Relaxed structures from a DFT study of N2 adsorbed on bare bixbyite Y2O3(111)

They can include metastable forms and reference structures, such as a clean host or a free molecule. Learned potentials proposed many of the starting structures, and made any amorphous part.

A slab (N2O72Y48), relaxed in r2SCAN+rVV10 with the first 40 atoms held:
122
Lattice="14.9658 0 0 -7.4829 12.9608 0 0 0 25" pbc="T T F"
O -0.028 6.558 5
O -1.793 9.699 5
O 1.81 9.658 5.001
O 3.585 6.307 5.317
O -3.818 6.697 5.316
O 0.222 12.912 5.317
O 9.199 3.11 5.449
O 7.665 6.412 5.45
O 10.955 0.029 5.457
O 5.573 3.434 5.451
O 2.027 3.454 5.459
O 9.457 9.473 5.458
Y 7.277 2.026 5.811
Y 9.565 5.29 5.811
Y 5.596 5.64 5.811
Y -0.003 8.639 5.75
Y -1.866 5.791 5.893
Y 3.393 8.45 5.894
Y -1.538 11.675 5.894
Y 11.103 2.109 6.04
Y 3.754 2.286 6.041
Y 1.62 5.535 6.039
Y 7.582 8.562 6.041
Y -3.504 8.785 6.039
Y 1.873 11.597 6.039
Y 0.318 2.337 6.259
Y -5.621 11.512 6.259
Y 5.294 12.068 6.259
O 1.976 0.774 6.368
O 13.301 1.325 6.368
O 7.161 10.857 6.368
O 5.379 0.816 6.641
O 11.563 4.25 6.64
O 5.496 7.889 6.642
O -0.355 4.382 6.806
O 3.86 10.463 6.805
O -3.515 11.072 6.805
O -1.696 7.598 7.076
O 1.743 7.694 7.076
O -0.058 10.624 7.076
O 7.551 2.283 7.978
O 5.677 5.274 7.979
O 9.207 5.402 7.978
O 10.996 1.898 8.213
O 3.625 2.485 8.215
O 7.819 8.573 8.214
O 0.29 2.111 8.439
O 2.006 5.128 8.359
O -4.048 8.655 8.358
O -5.803 11.649 8.438
O 2.032 12.134 8.357
O 5.503 12.156 8.439
Y 2.135 0.876 8.834
Y 5.577 1.339 8.81
Y 13.134 1.411 8.84
Y 11.012 4.161 8.808
Y 5.851 7.456 8.809
Y 7.17 10.668 8.833
Y -0.004 4.318 9.018
Y 7.479 4.319 9.016
Y -3.745 10.799 9.018
Y 3.738 10.799 9.016
Y 9.109 1.182 9.221
Y 3.948 4.477 9.227
Y 1.825 7.225 9.201
Y 9.383 7.299 9.226
Y -2.141 7.762 9.201
Y 0.306 10.93 9.2
O -0.296 6.526 9.598
O 1.972 9.441 9.597
O -1.686 9.949 9.597
O -2.014 3.51 9.677
O 5.443 9.463 9.676
O -3.441 12.944 9.677
O 7.14 0.063 9.821
O 11.335 6.153 9.821
O 3.964 6.741 9.824
O 5.753 3.237 10.058
O 9.28 3.366 10.054
O 7.406 6.356 10.056
O 13.218 0.946 10.964
O 1.69 1.039 10.96
O 7.535 10.973 10.958
O 0.348 4.254 11.23
O -3.974 10.527 11.23
O 3.618 11.132 11.228
O 9.462 0.752 11.384
O 3.396 4.389 11.397
O 9.581 7.821 11.394
O 1.659 7.313 11.669
O -1.982 7.863 11.669
O 0.316 10.741 11.671
Y -0.324 6.298 11.777
Y 2.182 9.531 11.776
Y -1.868 10.086 11.777
Y 7.381 0.075 11.994
Y -1.629 3.098 11.996
Y 11.206 6.351 11.994
Y 3.857 6.53 11.996
Y 5.604 9.998 11.991
Y -3.985 12.814 11.996
Y 11.55 0.181 12.149
Y 1.859 2.846 12.142
Y 9.014 9.923 12.14
Y 9.363 2.998 12.221
Y 5.395 3.348 12.225
Y 7.683 6.61 12.223
Y 14.96 -0.001 12.281
O 7.295 2.224 12.589
O -2.034 5.182 12.577
O 9.386 5.204 12.586
O 5.76 5.528 12.588
O 4.002 8.612 12.588
O -1.979 12.126 12.577
O 3.812 1.94 12.719
O 11.371 2.33 12.721
O 7.254 8.685 12.718
O 0.022 2.078 13.038
O -5.697 11.898 13.034
O 5.671 11.932 13.037
N 3.012 12.189 14.507
N 2.861 11.707 15.476

A slab (N2O72Y48), relaxed in r2SCAN+rVV10 with the first 40 atoms held:
122
Lattice="14.9658 0 0 -7.4829 12.9608 0 0 0 25" pbc="T T F"
O -0.028 6.558 5
O -1.793 9.699 5
O 1.81 9.658 5.001
O 3.585 6.307 5.317
O -3.818 6.697 5.316
O 0.222 12.912 5.317
O 9.199 3.11 5.449
O 7.665 6.412 5.45
O 10.955 0.029 5.457
O 5.573 3.434 5.451
O 2.027 3.454 5.459
O 9.457 9.473 5.458
Y 7.277 2.026 5.811
Y 9.565 5.29 5.811
Y 5.596 5.64 5.811
Y -0.003 8.639 5.75
Y -1.866 5.791 5.893
Y 3.393 8.45 5.894
Y -1.538 11.675 5.894
Y 11.103 2.109 6.04
Y 3.754 2.286 6.041
Y 1.62 5.535 6.039
Y 7.582 8.562 6.041
Y -3.504 8.785 6.039
Y 1.873 11.597 6.039
Y 0.318 2.337 6.259
Y -5.621 11.512 6.259
Y 5.294 12.068 6.259
O 1.976 0.774 6.368
O 13.301 1.325 6.368
O 7.161 10.857 6.368
O 5.379 0.816 6.641
O 11.563 4.25 6.64
O 5.496 7.889 6.642
O -0.355 4.382 6.806
O 3.86 10.463 6.805
O -3.515 11.072 6.805
O -1.696 7.598 7.076
O 1.743 7.694 7.076
O -0.058 10.624 7.076
O 7.551 2.283 7.978
O 5.677 5.274 7.979
O 9.207 5.402 7.978
O 10.995 1.898 8.213
O 3.625 2.485 8.215
O 7.819 8.573 8.214
O 0.29 2.111 8.439
O 2.006 5.128 8.359
O -4.048 8.655 8.358
O -5.803 11.649 8.438
O 2.032 12.134 8.356
O 5.503 12.156 8.439
Y 2.135 0.876 8.834
Y 5.577 1.339 8.81
Y 13.133 1.411 8.84
Y 11.012 4.161 8.809
Y 5.851 7.456 8.809
Y 7.17 10.668 8.833
Y -0.004 4.318 9.018
Y 7.479 4.319 9.016
Y -3.745 10.799 9.018
Y 3.738 10.799 9.016
Y 9.109 1.182 9.221
Y 3.948 4.477 9.227
Y 1.825 7.225 9.201
Y 9.383 7.299 9.226
Y -2.141 7.762 9.201
Y 0.306 10.93 9.2
O -0.296 6.526 9.598
O 1.972 9.441 9.596
O -1.686 9.949 9.597
O -2.014 3.51 9.678
O 5.443 9.462 9.676
O -3.441 12.944 9.677
O 7.14 0.063 9.821
O 11.334 6.153 9.821
O 3.965 6.741 9.824
O 5.753 3.237 10.058
O 9.28 3.366 10.054
O 7.406 6.355 10.056
O 13.217 0.946 10.964
O 1.69 1.039 10.96
O 7.535 10.972 10.957
O 0.348 4.254 11.23
O -3.974 10.527 11.23
O 3.618 11.132 11.228
O 9.462 0.752 11.384
O 3.396 4.389 11.397
O 9.581 7.821 11.394
O 1.659 7.313 11.669
O -1.982 7.863 11.669
O 0.316 10.741 11.671
Y -0.324 6.298 11.777
Y 2.182 9.531 11.775
Y -1.868 10.086 11.777
Y 7.381 0.075 11.994
Y -1.629 3.098 11.996
Y 11.206 6.351 11.994
Y 3.857 6.53 11.996
Y 5.604 9.998 11.991
Y -3.985 12.813 11.996
Y 1.859 2.845 12.142
Y 9.014 9.923 12.14
Y 11.549 0.181 12.15
Y 9.363 2.998 12.221
Y 5.394 3.348 12.225
Y 7.683 6.61 12.223
Y 14.959 -0.001 12.281
O 7.295 2.224 12.589
O -2.034 5.182 12.577
O 9.386 5.204 12.586
O 5.76 5.528 12.587
O 4.002 8.612 12.588
O -1.979 12.126 12.577
O 3.812 1.94 12.719
O 11.371 2.329 12.722
O 7.254 8.684 12.717
O 0.022 2.078 13.038
O -5.697 11.898 13.033
O 5.67 11.931 13.037
N 2.987 12.113 14.47
N 2.822 11.575 15.408

A slab (N2O72Y48), relaxed in r2SCAN+rVV10 with the first 40 atoms held:
122
Lattice="14.9658 0 0 -7.4829 12.9608 0 0 0 25" pbc="T T F"
O -0.028 6.558 5
O -1.793 9.699 5
O 1.81 9.658 5.001
O 3.585 6.307 5.317
O -3.818 6.697 5.316
O 0.222 12.912 5.317
O 9.199 3.11 5.449
O 7.665 6.412 5.45
O 10.955 0.029 5.457
O 5.573 3.434 5.451
O 2.027 3.454 5.459
O 9.457 9.473 5.458
Y 7.277 2.026 5.811
Y 9.565 5.29 5.811
Y 5.596 5.64 5.811
Y -0.003 8.639 5.75
Y -1.866 5.791 5.893
Y 3.393 8.45 5.894
Y -1.538 11.675 5.894
Y 11.103 2.109 6.04
Y 3.754 2.286 6.041
Y 1.62 5.535 6.039
Y 7.582 8.562 6.041
Y -3.504 8.785 6.039
Y 1.873 11.597 6.039
Y 0.318 2.337 6.259
Y -5.621 11.512 6.259
Y 5.294 12.068 6.259
O 1.976 0.774 6.368
O 13.301 1.325 6.368
O 7.161 10.857 6.368
O 5.379 0.816 6.641
O 11.563 4.25 6.64
O 5.496 7.889 6.642
O -0.355 4.382 6.806
O 3.86 10.463 6.805
O -3.515 11.072 6.805
O -1.696 7.598 7.076
O 1.743 7.694 7.076
O -0.058 10.624 7.076
O 7.554 2.281 7.978
O 5.681 5.274 7.978
O 9.208 5.402 7.979
O 10.995 1.898 8.213
O 3.625 2.484 8.214
O 7.819 8.573 8.214
O 0.289 2.112 8.439
O 2.006 5.129 8.357
O -4.049 8.654 8.359
O -5.803 11.65 8.439
O 2.033 12.134 8.358
O 5.503 12.157 8.439
Y 2.134 0.876 8.84
Y 5.577 1.338 8.809
Y 13.133 1.412 8.832
Y 11.011 4.161 8.808
Y 5.851 7.456 8.81
Y 7.17 10.669 8.834
Y -0.003 4.319 9.017
Y 7.48 4.318 9.016
Y -3.745 10.8 9.018
Y 3.738 10.799 9.018
Y 9.109 1.18 9.225
Y 3.949 4.476 9.222
Y 1.826 7.225 9.2
Y 9.383 7.298 9.227
Y -2.142 7.762 9.201
Y 0.306 10.929 9.201
O -0.296 6.527 9.597
O 1.972 9.441 9.598
O -1.687 9.949 9.597
O -2.013 3.51 9.676
O 5.444 9.464 9.677
O -3.44 12.944 9.678
O 7.141 0.063 9.821
O 11.335 6.152 9.823
O 3.964 6.741 9.821
O 5.755 3.236 10.054
O 9.281 3.364 10.056
O 7.406 6.355 10.058
O 13.214 0.944 10.957
O 1.69 1.036 10.964
O 7.534 10.973 10.96
O 0.345 4.256 11.229
O -3.976 10.527 11.23
O 3.617 11.134 11.23
O 9.462 0.747 11.394
O 3.4 4.385 11.385
O 9.582 7.82 11.397
O 1.658 7.311 11.672
O -1.983 7.863 11.669
O 0.314 10.74 11.669
Y -0.323 6.301 11.776
Y 2.182 9.53 11.777
Y -1.87 10.087 11.777
Y 7.377 0.075 11.994
Y -1.63 3.103 11.991
Y 11.206 6.35 11.996
Y 3.854 6.526 11.994
Y 5.603 10 11.996
Y -3.989 12.817 11.996
Y 11.566 0.187 12.14
Y 1.862 2.863 12.15
Y 9.014 9.923 12.142
Y 9.362 2.997 12.223
Y 5.394 3.348 12.221
Y 7.682 6.609 12.225
Y -0.001 0 12.281
O 7.293 2.225 12.586
O -2.029 5.184 12.587
O 9.386 5.203 12.587
O 5.758 5.526 12.589
O 4.004 8.606 12.577
O -1.982 12.126 12.577
O 3.812 1.943 12.722
O 11.374 2.331 12.717
O 7.254 8.684 12.719
O 0.011 2.078 13.036
O -5.698 11.897 13.038
O 5.666 11.94 13.033
N 1.547 4.26 14.503
N 1.194 4.634 15.467

A slab (N2O72Y48), relaxed in r2SCAN+rVV10 with the first 40 atoms held:
122
Lattice="14.9658 0 0 -7.4829 12.9608 0 0 0 25" pbc="T T F"
O -0.028 6.558 5
O -1.793 9.699 5
O 1.81 9.658 5.001
O 3.585 6.307 5.317
O -3.818 6.697 5.316
O 0.222 12.912 5.317
O 9.199 3.11 5.449
O 7.665 6.412 5.45
O 10.955 0.029 5.457
O 5.573 3.434 5.451
O 2.027 3.454 5.459
O 9.457 9.473 5.458
Y 7.277 2.026 5.811
Y 9.565 5.29 5.811
Y 5.596 5.64 5.811
Y -0.003 8.639 5.75
Y -1.866 5.791 5.893
Y 3.393 8.45 5.894
Y -1.538 11.675 5.894
Y 11.103 2.109 6.04
Y 3.754 2.286 6.041
Y 1.62 5.535 6.039
Y 7.582 8.562 6.041
Y -3.504 8.785 6.039
Y 1.873 11.597 6.039
Y 0.318 2.337 6.259
Y -5.621 11.512 6.259
Y 5.294 12.068 6.259
O 1.976 0.774 6.368
O 13.301 1.325 6.368
O 7.161 10.857 6.368
O 5.379 0.816 6.641
O 11.563 4.25 6.64
O 5.496 7.889 6.642
O -0.355 4.382 6.806
O 3.86 10.463 6.805
O -3.515 11.072 6.805
O -1.696 7.598 7.076
O 1.743 7.694 7.076
O -0.058 10.624 7.076
O 7.553 2.281 7.978
O 5.679 5.274 7.979
O 9.206 5.401 7.978
O 10.995 1.897 8.214
O 3.625 2.485 8.214
O 7.819 8.574 8.214
O 0.289 2.111 8.438
O 2.007 5.128 8.358
O -4.049 8.655 8.358
O -5.803 11.649 8.438
O 2.031 12.133 8.359
O 5.502 12.157 8.439
Y 2.134 0.875 8.832
Y 5.577 1.34 8.809
Y 13.134 1.412 8.835
Y 11.012 4.16 8.808
Y 5.851 7.457 8.809
Y 7.169 10.67 8.833
Y -0.003 4.319 9.017
Y 7.48 4.319 9.017
Y -3.739 10.798 9.018
Y 3.736 10.799 9.018
Y 9.109 1.18 9.224
Y 3.948 4.477 9.225
Y 1.826 7.226 9.201
Y 9.384 7.298 9.224
Y -2.139 7.764 9.203
Y 0.3 10.926 9.203
O -0.293 6.525 9.594
O 1.969 9.442 9.6
O -1.688 9.948 9.6
O -2.013 3.509 9.678
O 5.444 9.464 9.678
O -3.442 12.946 9.675
O 7.14 0.063 9.821
O 11.333 6.151 9.819
O 3.964 6.741 9.821
O 5.752 3.237 10.056
O 9.28 3.364 10.056
O 7.407 6.356 10.057
O 13.219 0.944 10.961
O 1.688 1.038 10.959
O 7.533 10.978 10.959
O 0.347 4.254 11.229
O -3.977 10.532 11.229
O 3.616 11.135 11.231
O 9.463 0.748 11.393
O 3.396 4.388 11.394
O 9.583 7.822 11.394
O 1.659 7.313 11.67
O -1.98 7.855 11.651
O 0.309 10.739 11.681
Y -0.323 6.301 11.774
Y 2.179 9.531 11.778
Y -1.879 10.082 11.799
Y 7.378 0.075 11.992
Y -1.626 3.103 11.996
Y 11.209 6.352 11.99
Y 3.857 6.53 11.994
Y 5.602 10.001 11.995
Y -3.988 12.819 11.984
Y 11.566 0.188 12.14
Y 1.859 2.848 12.14
Y 9.014 9.924 12.133
Y 9.364 2.998 12.222
Y 5.394 3.349 12.223
Y 7.684 6.61 12.223
Y 7.481 12.959 12.289
O 7.294 2.226 12.586
O -2.032 5.183 12.581
O 9.387 5.205 12.586
O 5.761 5.527 12.586
O 4.003 8.61 12.579
O -1.985 12.137 12.578
O 3.809 1.942 12.718
O 11.375 2.331 12.718
O 7.255 8.687 12.717
O 0.023 2.079 13.037
O -5.69 11.895 13.04
O 5.666 11.941 13.036
N -2.919 9.891 14.374
N -3.378 10.079 15.348

A slab (N2O72Y48), relaxed in r2SCAN+rVV10 with the first 40 atoms held:
122
Lattice="14.9658 0 0 -7.4829 12.9608 0 0 0 25" pbc="T T F"
O -0.028 6.558 5
O -1.793 9.699 5
O 1.81 9.658 5.001
O 3.585 6.307 5.317
O -3.818 6.697 5.316
O 0.222 12.912 5.317
O 9.199 3.11 5.449
O 7.665 6.412 5.45
O 10.955 0.029 5.457
O 5.573 3.434 5.451
O 2.027 3.454 5.459
O 9.457 9.473 5.458
Y 7.277 2.026 5.811
Y 9.565 5.29 5.811
Y 5.596 5.64 5.811
Y -0.003 8.639 5.75
Y -1.866 5.791 5.893
Y 3.393 8.45 5.894
Y -1.538 11.675 5.894
Y 11.103 2.109 6.04
Y 3.754 2.286 6.041
Y 1.62 5.535 6.039
Y 7.582 8.562 6.041
Y -3.504 8.785 6.039
Y 1.873 11.597 6.039
Y 0.318 2.337 6.259
Y -5.621 11.512 6.259
Y 5.294 12.068 6.259
O 1.976 0.774 6.368
O 13.301 1.325 6.368
O 7.161 10.857 6.368
O 5.379 0.816 6.641
O 11.563 4.25 6.64
O 5.496 7.889 6.642
O -0.355 4.382 6.806
O 3.86 10.463 6.805
O -3.515 11.072 6.805
O -1.696 7.598 7.076
O 1.743 7.694 7.076
O -0.058 10.624 7.076
O 7.554 2.281 7.978
O 5.681 5.274 7.978
O 9.208 5.402 7.979
O 10.995 1.898 8.213
O 3.625 2.484 8.214
O 7.819 8.573 8.214
O 0.289 2.112 8.438
O 2.006 5.129 8.357
O -4.049 8.654 8.359
O -5.803 11.65 8.439
O 2.033 12.134 8.358
O 5.503 12.157 8.439
Y 2.134 0.877 8.841
Y 5.577 1.339 8.809
Y 13.133 1.412 8.832
Y 11.011 4.161 8.808
Y 5.851 7.457 8.81
Y 7.17 10.669 8.834
Y -0.003 4.319 9.016
Y 7.48 4.319 9.016
Y -3.745 10.8 9.018
Y 3.738 10.799 9.018
Y 9.109 1.181 9.225
Y 3.949 4.476 9.222
Y 1.826 7.225 9.2
Y 9.383 7.299 9.227
Y -2.142 7.762 9.201
Y 0.306 10.929 9.201
O -0.296 6.528 9.597
O 1.972 9.441 9.598
O -1.687 9.949 9.597
O -2.014 3.51 9.675
O 5.444 9.464 9.677
O -3.44 12.944 9.678
O 7.141 0.063 9.82
O 11.335 6.152 9.823
O 3.964 6.741 9.821
O 5.755 3.236 10.054
O 9.281 3.364 10.056
O 7.406 6.355 10.058
O 13.214 0.944 10.957
O 1.69 1.037 10.964
O 7.534 10.973 10.96
O 0.345 4.256 11.228
O -3.977 10.527 11.23
O 3.617 11.134 11.23
O 9.462 0.747 11.394
O 3.399 4.386 11.385
O 9.582 7.82 11.397
O 1.658 7.311 11.671
O -1.983 7.863 11.669
O 0.314 10.74 11.669
Y -0.323 6.301 11.775
Y 2.182 9.53 11.777
Y -1.87 10.087 11.777
Y 7.377 0.076 11.994
Y -1.63 3.103 11.99
Y 11.207 6.35 11.996
Y 3.854 6.526 11.994
Y 5.603 10.001 11.996
Y -3.989 12.818 11.997
Y 11.566 0.188 12.14
Y 9.014 9.923 12.142
Y 1.861 2.863 12.151
Y 9.362 2.997 12.223
Y 5.394 3.348 12.222
Y 7.682 6.61 12.225
Y -0.001 0.001 12.281
O 7.293 2.225 12.586
O -2.029 5.184 12.588
O 9.386 5.203 12.587
O 5.758 5.526 12.589
O 4.004 8.607 12.577
O -1.982 12.126 12.576
O 3.811 1.944 12.722
O 11.373 2.331 12.717
O 7.254 8.685 12.719
O 0.011 2.079 13.037
O -5.698 11.898 13.038
O 5.666 11.941 13.033
N 1.478 4.351 14.447
N 1.074 4.784 15.366
